Relaxed structures from a DFT study of Sn on Si's site at the stacking fault on (110) in MoSi2 (I4/mmm)

They can include metastable forms and reference structures, such as a clean host or a free molecule. Learned potentials proposed many of the starting structures, and made any amorphous part.

A guest at one site (Mo44Si87Sn), relaxed in r2SCAN:
132
Lattice="9.035 0 0 4.4965 7.8366 0 -2.2587 0 24.8242" pbc="T T T"
Si 1.113 0.644 1.166
Si 5.631 0.644 1.167
Mo 3.382 1.958 1.166
Mo 7.899 1.958 1.167
Si 5.651 3.272 1.166
Si 10.167 3.272 1.167
Si 3.362 4.563 1.167
Si 7.879 4.563 1.166
Mo 5.63 5.877 1.167
Mo 10.147 5.876 1.167
Si 7.898 7.19 1.167
Si 12.415 7.19 1.165
Si 2.269 1.312 3.422
Si 6.786 1.312 3.425
Si 4.498 2.604 3.419
Si 9.013 2.602 3.426
Mo 2.247 3.915 3.427
Mo 6.765 3.916 3.425
Si 4.516 5.23 3.426
Si 9.032 5.229 3.425
Si 6.743 6.519 3.426
Si 11.259 6.518 3.423
Mo 4.494 7.834 3.424
Mo 9.012 7.834 3.427
Si 1.108 0.638 5.671
Si 5.63 0.639 5.682
Mo 3.387 1.96 5.682
Mo 7.899 1.955 5.687
Si 5.655 3.272 5.684
Si 10.168 3.272 5.686
Si 3.359 4.559 5.685
Si 7.874 4.557 5.687
Mo 5.629 5.873 5.687
Mo 10.144 5.869 5.686
Si 7.901 7.184 5.685
Si 12.409 7.183 5.674
Si 2.305 1.325 7.877
Si 6.78 1.309 7.945
Mo 6.768 3.915 7.946
Si 9.033 5.222 7.945
Si 11.255 6.515 7.934
Mo 4.46 7.811 7.903
Si 4.506 2.607 7.951
Si 9.006 2.603 7.953
Mo 2.244 3.913 7.968
Si 4.518 5.218 7.952
Si 6.741 6.513 7.953
Mo 9.014 7.828 7.952
Sn 1.155 0.636 10.205
Si 5.654 0.666 10.216
Mo 3.447 1.987 10.215
Mo 7.845 1.99 10.215
Si 1.095 3.338 10.232
Si 5.635 3.263 10.217
Si 3.409 4.553 10.217
Si 7.889 4.559 10.217
Mo 5.639 5.807 10.222
Mo 10.15 5.876 10.212
Si 7.955 7.136 10.213
Si 3.293 7.161 10.198
Si 3.408 0.653 12.439
Si 7.919 0.654 12.44
Si 3.368 3.277 12.447
Si 5.659 4.548 12.445
Mo 3.37 5.883 12.437
Si 10.134 7.194 12.448
Mo 1.122 2.001 12.492
Mo 5.645 1.957 12.459
Si 7.882 3.278 12.452
Si 10.169 4.578 12.461
Mo 7.899 5.878 12.451
Si 5.613 7.137 12.526
Mo 2.26 0.004 14.692
Mo 6.779 0.004 14.693
Si 0.009 1.319 14.703
Si 4.531 1.316 14.697
Si 2.24 2.617 14.709
Si 6.756 2.61 14.7
Mo 4.509 3.925 14.689
Mo 9.025 3.929 14.699
Si 2.261 5.237 14.699
Si 6.78 5.231 14.703
Si 4.475 6.527 14.715
Si 9.004 6.532 14.7
Si -1.147 0.65 16.961
Si 3.372 0.65 16.963
Mo 1.125 1.963 16.956
Mo 5.642 1.965 16.954
Si 3.395 3.279 16.96
Si 7.913 3.28 16.96
Si 1.102 4.568 16.96
Si 5.62 4.567 16.96
Mo 3.372 5.881 16.957
Mo 7.889 5.884 16.956
Si 5.644 7.198 16.961
Si 10.16 7.197 16.958
Mo 2.258 0.004 19.217
Mo 6.776 0.004 19.215
Si 0.01 1.318 19.218
Si 4.528 1.318 19.218
Si 2.238 2.608 19.218
Si 6.755 2.608 19.218
Mo 4.507 3.922 19.216
Mo 9.024 3.922 19.215
Si 2.258 5.236 19.219
Si 6.776 5.236 19.218
Si 4.486 6.526 19.218
Si 9.003 6.526 19.217
Si -1.145 0.648 21.475
Si 3.373 0.648 21.476
Mo 1.123 1.962 21.475
Mo 5.641 1.961 21.475
Si 3.392 3.275 21.475
Si 7.909 3.275 21.475
Si 1.103 4.566 21.476
Si 5.621 4.566 21.475
Mo 3.372 5.88 21.475
Mo 7.889 5.88 21.474
Si 5.64 7.193 21.476
Si 10.157 7.193 21.475
Mo 2.258 0.001 23.733
Mo 6.775 0.001 23.733
Si 0.009 1.314 23.733
Si 4.526 1.314 23.733
Si 2.238 2.605 23.733
Si 6.755 2.605 23.733
Mo 4.506 3.919 23.733
Mo 9.023 3.919 23.733
Si 2.257 5.233 23.733
Si 6.774 5.233 23.733
Si 4.486 6.524 23.733
Si 9.003 6.524 23.733

A guest at one site (Mo44Si87Sn), relaxed in r2SCAN:
132
Lattice="9.035 0 0 4.4965 7.8366 0 -2.2587 0 24.8242" pbc="T T T"
Si 1.112 0.645 1.161
Si 5.631 0.645 1.163
Mo 3.381 1.959 1.161
Mo 7.899 1.96 1.163
Si 5.651 3.273 1.161
Si 10.168 3.273 1.164
Si 3.362 4.564 1.163
Si 7.883 4.566 1.157
Mo 5.631 5.877 1.163
Mo 10.148 5.878 1.162
Si 7.899 7.191 1.164
Si 12.415 7.19 1.163
Si 2.261 1.309 3.415
Si 6.788 1.31 3.424
Si 4.492 2.602 3.409
Si 9.015 2.604 3.422
Mo 2.247 3.92 3.423
Mo 6.772 3.922 3.417
Si 4.515 5.235 3.424
Si 9.037 5.234 3.425
Si 6.745 6.524 3.423
Si 11.26 6.521 3.426
Mo 4.493 7.835 3.422
Mo 9.015 7.835 3.423
Mo 3.351 1.94 5.64
Si 5.686 3.293 5.61
Si 1.111 0.642 5.679
Si 5.627 0.641 5.69
Mo 7.901 1.957 5.693
Si 10.165 3.274 5.686
Si 3.356 4.561 5.69
Si 7.89 4.569 5.696
Mo 5.631 5.878 5.692
Mo 10.153 5.881 5.689
Si 7.899 7.187 5.687
Si 12.419 7.192 5.683
Mo 0.013 0.005 7.972
Si 2.234 1.288 7.965
Si 6.863 1.265 7.964
Sn 4.539 2.626 7.96
Si 9.014 2.623 7.963
Mo 2.196 3.945 7.976
Mo 6.83 3.957 7.974
Si 9.039 5.231 7.964
Si 4.518 5.313 7.964
Si 6.76 6.516 7.966
Si 11.257 6.519 7.964
Mo 9.011 7.773 7.976
Si 1.138 0.645 10.236
Si 5.657 0.646 10.228
Mo 7.901 1.954 10.228
Si 1.1 3.268 10.233
Si 3.388 4.565 10.224
Si 7.926 4.569 10.219
Mo 5.626 5.879 10.231
Mo 10.157 5.878 10.234
Si 3.355 7.186 10.233
Si 7.867 7.185 10.229
Mo 3.356 1.941 10.284
Si 5.664 3.297 10.314
Si 7.918 0.647 12.447
Si 7.882 3.27 12.446
Si 10.167 4.565 12.446
Mo 3.371 5.877 12.448
Mo 7.888 5.872 12.443
Si 5.607 7.191 12.444
Si 10.128 7.187 12.444
Si 3.403 0.637 12.457
Mo 1.112 1.96 12.453
Mo 5.643 1.954 12.454
Si 3.355 3.275 12.451
Si 5.648 4.58 12.472
Si 0.01 1.311 14.695
Si 4.527 1.31 14.698
Si 2.233 2.606 14.694
Si 6.752 2.606 14.696
Mo 4.505 3.918 14.685
Mo 9.023 3.919 14.687
Si 2.258 5.23 14.694
Si 6.779 5.229 14.699
Si 4.481 6.526 14.695
Si 9.001 6.523 14.693
Mo 6.754 7.835 14.683
Mo 11.271 7.835 14.685
Mo 1.122 1.958 16.948
Mo 5.64 1.959 16.948
Mo 3.371 5.876 16.948
Mo 7.888 5.878 16.949
Si -1.148 0.643 16.953
Si 3.369 0.644 16.953
Si 3.392 3.273 16.954
Si 7.911 3.274 16.954
Si 1.1 4.562 16.953
Si 5.618 4.562 16.954
Si 5.641 7.192 16.954
Si 10.159 7.192 16.953
Mo 2.257 0 19.209
Mo 6.775 0 19.209
Si 0.009 1.314 19.211
Si 4.526 1.314 19.212
Si 2.236 2.604 19.212
Si 6.754 2.604 19.212
Mo 4.505 3.918 19.209
Mo 9.023 3.918 19.209
Si 2.257 5.232 19.211
Si 6.775 5.232 19.211
Si 4.484 6.522 19.211
Si 9.002 6.522 19.212
Si -1.146 0.645 21.47
Si 3.372 0.646 21.47
Mo 1.123 1.959 21.469
Mo 5.64 1.959 21.469
Si 3.391 3.273 21.47
Si 7.908 3.273 21.47
Si 1.103 4.564 21.47
Si 5.62 4.564 21.47
Mo 3.371 5.877 21.469
Mo 7.889 5.877 21.468
Si 5.639 7.191 21.47
Si 10.157 7.191 21.47
Mo 2.258 0 23.728
Mo 6.775 0 23.727
Si 0.008 1.313 23.727
Si 4.526 1.314 23.728
Si 2.238 2.605 23.728
Si 6.755 2.605 23.728
Mo 4.506 3.918 23.727
Mo 9.024 3.918 23.728
Si 2.257 5.232 23.728
Si 6.775 5.232 23.727
Si 4.486 6.523 23.728
Si 9.003 6.523 23.728

A guest at one site (Mo44Si87Sn), relaxed in r2SCAN:
132
Lattice="9.035 0 0 4.4965 7.8366 0 -2.2587 0 24.8242" pbc="T T T"
Si 1.109 0.643 1.146
Si 5.632 0.646 1.16
Mo 3.388 1.963 1.154
Mo 7.898 1.961 1.159
Si 5.653 3.275 1.162
Si 10.165 3.276 1.161
Si 3.362 4.565 1.16
Si 7.877 4.563 1.163
Mo 5.631 5.876 1.159
Mo 10.144 5.876 1.159
Si 7.899 7.188 1.161
Si 12.409 7.187 1.153
Si 2.301 1.333 3.351
Si 6.78 1.315 3.424
Si 4.507 2.611 3.432
Si 9.008 2.602 3.428
Mo 2.246 3.92 3.428
Mo 6.77 3.921 3.423
Si 4.514 5.227 3.425
Si 9.034 5.232 3.421
Si 6.739 6.519 3.429
Si 11.259 6.521 3.417
Mo 4.464 7.818 3.376
Mo 9.014 7.835 3.429
Sn 1.151 0.667 5.704
Si 5.632 0.663 5.702
Mo 3.445 1.995 5.708
Mo 7.846 1.987 5.708
Si 5.654 3.274 5.702
Si 10.169 3.358 5.703
Si 3.378 4.554 5.703
Si 7.871 4.558 5.702
Mo 5.628 5.815 5.709
Mo 10.16 5.884 5.708
Si 7.973 7.148 5.702
Si 12.378 7.168 5.702
Si 6.783 1.31 7.98
Si 4.507 2.613 7.974
Si 9.007 2.603 7.977
Mo 2.247 3.917 7.99
Mo 6.771 3.92 7.994
Si 4.517 5.224 7.982
Si 9.037 5.228 7.982
Si 6.74 6.519 7.977
Si 11.258 6.521 7.987
Mo 4.466 7.817 8.046
Mo 9.015 7.833 7.988
Si 2.306 1.329 8.051
Si 1.141 0.642 10.246
Si 5.663 0.646 10.231
Mo 3.39 1.962 10.24
Mo 7.898 1.96 10.236
Si 1.101 3.271 10.229
Si 5.625 3.271 10.229
Si 3.394 4.565 10.232
Si 7.909 4.564 10.228
Mo 5.635 5.874 10.236
Mo 10.145 5.874 10.234
Si 3.342 7.186 10.236
Si 7.872 7.184 10.229
Si 3.404 0.645 12.444
Si 7.92 0.647 12.443
Mo 1.125 1.958 12.441
Mo 5.641 1.958 12.442
Si 3.362 3.272 12.447
Si 7.879 3.271 12.441
Si 5.652 4.564 12.441
Si 10.168 4.564 12.443
Mo 3.371 5.877 12.441
Mo 7.89 5.876 12.442
Si 5.611 7.185 12.446
Si 10.127 7.188 12.443
Mo 2.258 0 14.678
Mo 6.776 0 14.678
Si 0.012 1.311 14.688
Si 4.53 1.311 14.689
Si 2.235 2.606 14.69
Si 6.753 2.607 14.688
Mo 4.506 3.918 14.678
Mo 9.024 3.918 14.678
Si 2.259 5.23 14.689
Si 6.777 5.229 14.688
Si 4.483 6.525 14.689
Si 9.001 6.525 14.689
Si -1.147 0.644 16.947
Si 3.37 0.644 16.947
Mo 1.123 1.959 16.942
Mo 5.641 1.959 16.942
Si 3.394 3.274 16.947
Si 7.911 3.274 16.947
Si 1.101 4.562 16.947
Si 5.619 4.562 16.947
Mo 3.372 5.877 16.942
Mo 7.889 5.877 16.942
Si 5.642 7.192 16.947
Si 10.16 7.192 16.947
Mo 2.258 0 19.203
Mo 6.775 0 19.203
Si 0.009 1.314 19.206
Si 4.527 1.314 19.206
Si 2.237 2.604 19.206
Si 6.754 2.604 19.206
Mo 4.506 3.918 19.203
Mo 9.023 3.918 19.203
Si 2.258 5.232 19.206
Si 6.775 5.232 19.206
Si 4.485 6.523 19.206
Si 9.002 6.523 19.206
Si -1.145 0.646 21.464
Si 3.372 0.646 21.465
Mo 1.123 1.96 21.463
Mo 5.641 1.959 21.463
Si 3.392 3.274 21.464
Si 7.909 3.273 21.465
Si 1.103 4.564 21.465
Si 5.621 4.564 21.465
Mo 3.371 5.878 21.463
Mo 7.888 5.878 21.463
Si 5.639 7.191 21.465
Si 10.156 7.191 21.464
Mo 2.257 0.001 23.724
Mo 6.774 0 23.721
Si 0.009 1.315 23.722
Si 4.526 1.314 23.725
Si 2.24 2.607 23.718
Si 6.754 2.605 23.724
Mo 4.506 3.919 23.722
Mo 9.023 3.918 23.724
Si 2.257 5.232 23.725
Si 6.773 5.232 23.725
Si 4.486 6.523 23.724
Si 9.001 6.523 23.722

A guest at one site (Mo44Si87Sn), relaxed in r2SCAN:
132
Lattice="9.035 0 0 4.4965 7.8366 0 -2.2587 0 24.8242" pbc="T T T"
Sn 1.152 0.667 1.175
Si 5.633 0.664 1.175
Mo 3.445 1.995 1.176
Mo 7.845 1.988 1.176
Si 5.651 3.273 1.175
Si 10.165 3.357 1.175
Si 3.379 4.555 1.175
Si 7.873 4.559 1.175
Mo 5.629 5.815 1.176
Mo 10.16 5.884 1.176
Si 7.971 7.146 1.175
Si 12.376 7.167 1.175
Si 4.508 2.611 3.446
Si 9.008 2.602 3.449
Si 6.74 6.519 3.449
Si 2.302 1.334 3.527
Si 6.781 1.314 3.453
Mo 2.246 3.92 3.454
Mo 6.77 3.921 3.459
Si 4.514 5.227 3.453
Si 9.034 5.232 3.456
Si 11.26 6.521 3.461
Mo 4.465 7.818 3.507
Mo 9.014 7.834 3.454
Si 1.107 0.641 5.731
Si 5.631 0.644 5.718
Mo 3.388 1.962 5.73
Mo 7.899 1.961 5.725
Si 5.656 3.275 5.716
Si 10.168 3.277 5.716
Si 3.36 4.563 5.718
Si 7.876 4.561 5.714
Mo 5.632 5.875 5.725
Mo 10.145 5.875 5.725
Si 7.902 7.188 5.716
Si 12.412 7.188 5.725
Mo 4.517 0 7.989
Si 2.272 1.311 7.979
Si 6.788 1.311 7.976
Si 4.497 2.608 7.983
Si 9.011 2.607 7.977
Mo 2.248 3.917 7.989
Mo 6.766 3.918 7.991
Si 4.519 5.229 7.977
Si 9.035 5.229 7.977
Si 6.742 6.524 7.977
Si 11.258 6.524 7.979
Mo 4.495 7.835 7.991
Si 1.144 0.647 10.224
Si 5.662 0.647 10.223
Mo 3.383 1.959 10.226
Mo 7.9 1.959 10.226
Si 1.103 3.271 10.223
Si 5.622 3.271 10.224
Si 3.393 4.565 10.223
Si 7.91 4.565 10.223
Mo 5.631 5.877 10.226
Mo 10.148 5.877 10.226
Si 3.351 7.189 10.224
Si 7.869 7.189 10.223
Si 3.402 0.647 12.434
Si 7.92 0.647 12.434
Mo 1.123 1.959 12.432
Mo 5.64 1.959 12.432
Si 3.361 3.271 12.434
Si 7.879 3.271 12.434
Si 5.651 4.566 12.434
Si 10.168 4.565 12.434
Mo 3.371 5.877 12.432
Mo 7.889 5.877 12.432
Si 5.609 7.189 12.434
Si 10.127 7.189 12.433
Mo 2.258 0 14.668
Mo 6.775 0 14.668
Si 0.011 1.312 14.679
Si 4.529 1.312 14.679
Si 2.235 2.607 14.679
Si 6.753 2.607 14.679
Mo 4.506 3.919 14.668
Mo 9.024 3.918 14.668
Si 2.26 5.23 14.679
Si 6.777 5.23 14.679
Si 4.483 6.525 14.679
Si 9.001 6.525 14.679
Si -1.147 0.644 16.937
Si 3.37 0.644 16.938
Mo 1.124 1.959 16.931
Mo 5.641 1.959 16.932
Si 3.395 3.274 16.937
Si 7.911 3.274 16.938
Si 1.101 4.562 16.938
Si 5.619 4.562 16.938
Mo 3.372 5.877 16.932
Mo 7.889 5.877 16.932
Si 5.642 7.192 16.938
Si 10.159 7.192 16.936
Mo 2.258 0 19.194
Si 0.011 1.314 19.194
Si 4.527 1.314 19.197
Si 2.24 2.606 19.191
Si 6.754 2.604 19.197
Mo 4.507 3.918 19.192
Mo 9.024 3.917 19.194
Si 2.258 5.232 19.197
Si 6.774 5.231 19.197
Si 4.485 6.521 19.197
Si 9.001 6.521 19.195
Mo 11.271 7.836 19.191
Si -1.149 0.643 21.443
Mo 1.13 1.962 21.449
Si 10.15 7.187 21.449
Si 3.374 0.645 21.457
Mo 5.64 1.96 21.454
Si 3.395 3.274 21.458
Si 7.907 3.275 21.458
Si 1.104 4.565 21.457
Si 5.619 4.562 21.46
Mo 3.373 5.875 21.454
Mo 7.886 5.875 21.454
Si 5.641 7.187 21.458
Si 0.042 1.332 23.647
Si 4.521 1.313 23.721
Si 2.25 2.611 23.729
Si 6.75 2.602 23.725
Mo 4.511 3.92 23.717
Mo 9.023 3.919 23.723
Si 2.255 5.227 23.721
Si 6.774 5.231 23.718
Si 4.482 6.519 23.725
Si 9.002 6.521 23.714
Mo 6.756 7.834 23.723
Mo 11.241 7.818 23.67

A guest at one site (Mo44Si87Sn), relaxed in r2SCAN:
132
Lattice="9.035 0 0 4.4965 7.8366 0 -2.2587 0 24.8242" pbc="T T T"
Si 1.112 0.645 1.197
Si 5.627 0.642 1.185
Mo 3.351 1.941 1.242
Mo 7.9 1.957 1.189
Si 10.162 3.273 1.19
Si 3.357 4.562 1.186
Si 7.891 4.571 1.182
Mo 5.629 5.879 1.189
Mo 10.153 5.88 1.194
Si 7.896 7.186 1.19
Si 12.416 7.191 1.193
Si 5.684 3.292 1.263
Si 2.261 1.31 3.461
Si 6.787 1.31 3.453
Si 4.491 2.602 3.468
Si 9.015 2.604 3.454
Mo 2.247 3.92 3.458
Mo 6.771 3.922 3.463
Si 4.514 5.235 3.453
Si 9.037 5.234 3.452
Si 6.745 6.524 3.454
Si 11.26 6.521 3.451
Mo 4.492 7.835 3.459
Mo 9.014 7.835 3.458
Si 1.11 0.643 5.716
Si 5.629 0.643 5.714
Mo 3.381 1.958 5.722
Mo 7.899 1.959 5.72
Si 5.654 3.274 5.716
Si 10.171 3.274 5.713
Si 3.359 4.562 5.714
Si 7.881 4.564 5.72
Mo 5.631 5.877 5.72
Mo 10.148 5.878 5.721
Si 7.901 7.192 5.713
Si 12.417 7.191 5.714
Mo 4.517 -0.001 7.984
Si 2.27 1.31 7.974
Si 6.788 1.311 7.973
Si 4.494 2.606 7.973
Si 9.012 2.606 7.973
Mo 2.248 3.917 7.984
Mo 6.765 3.918 7.985
Si 4.519 5.229 7.973
Si 9.037 5.229 7.974
Si 6.742 6.524 7.973
Si 11.26 6.524 7.973
Mo 4.495 7.835 7.984
Si 1.144 0.646 10.219
Si 5.662 0.646 10.218
Mo 3.383 1.959 10.221
Mo 7.9 1.958 10.221
Si 1.103 3.27 10.218
Si 5.621 3.27 10.218
Si 3.393 4.565 10.218
Si 7.91 4.565 10.219
Mo 5.631 5.877 10.221
Mo 10.149 5.877 10.221
Si 3.351 7.188 10.218
Si 7.869 7.189 10.218
Si 3.403 0.647 12.429
Si 7.92 0.647 12.429
Mo 1.123 1.959 12.426
Mo 5.64 1.959 12.427
Si 3.361 3.271 12.428
Si 7.879 3.271 12.429
Si 5.651 4.565 12.429
Si 10.168 4.565 12.429
Mo 3.371 5.877 12.427
Mo 7.889 5.877 12.426
Si 5.609 7.189 12.429
Si 10.127 7.189 12.429
Mo 2.258 0 14.663
Mo 6.775 0 14.663
Si 0.011 1.311 14.673
Si 4.529 1.311 14.674
Si 2.235 2.607 14.674
Si 6.753 2.607 14.675
Mo 4.507 3.918 14.662
Mo 9.024 3.918 14.663
Si 2.26 5.23 14.674
Si 6.778 5.23 14.673
Si 4.483 6.525 14.675
Si 9.001 6.525 14.674
Si -1.149 0.643 16.931
Si 3.371 0.643 16.933
Mo 1.123 1.958 16.925
Mo 5.641 1.959 16.927
Si 3.395 3.274 16.931
Si 7.912 3.274 16.934
Si 1.101 4.562 16.933
Si 5.622 4.564 16.927
Mo 3.372 5.876 16.927
Mo 7.89 5.877 16.926
Si 5.643 7.192 16.934
Si 10.159 7.191 16.934
Si 0.003 1.309 19.186
Si 4.529 1.31 19.194
Si 2.233 2.601 19.179
Si 6.756 2.603 19.193
Mo 4.513 3.921 19.184
Mo 9.023 3.92 19.189
Si 2.256 5.235 19.194
Si 6.778 5.233 19.195
Si 4.486 6.523 19.193
Si 9.001 6.521 19.196
Mo 6.756 7.834 19.189
Mo 11.269 7.834 19.189
Mo 1.092 1.94 21.405
Si 3.425 3.291 21.384
Si -1.147 0.644 21.45
Si 3.369 0.642 21.461
Mo 5.642 1.957 21.458
Si 7.904 3.273 21.457
Si 1.099 4.561 21.462
Si 5.633 4.57 21.465
Mo 3.37 5.879 21.458
Mo 7.894 5.88 21.453
Si 5.638 7.186 21.457
Si 10.157 7.19 21.454
Mo 6.787 0.007 23.736
Si -0.032 1.29 23.736
Si 4.598 1.269 23.736
Sn 2.276 2.627 23.735
Si 6.757 2.623 23.736
Mo 8.969 3.947 23.736
Mo 4.569 3.954 23.736
Si 6.775 5.232 23.736
Si 2.255 5.316 23.736
Si 4.503 6.515 23.736
Si 8.997 6.519 23.736
Mo 6.752 7.775 23.736
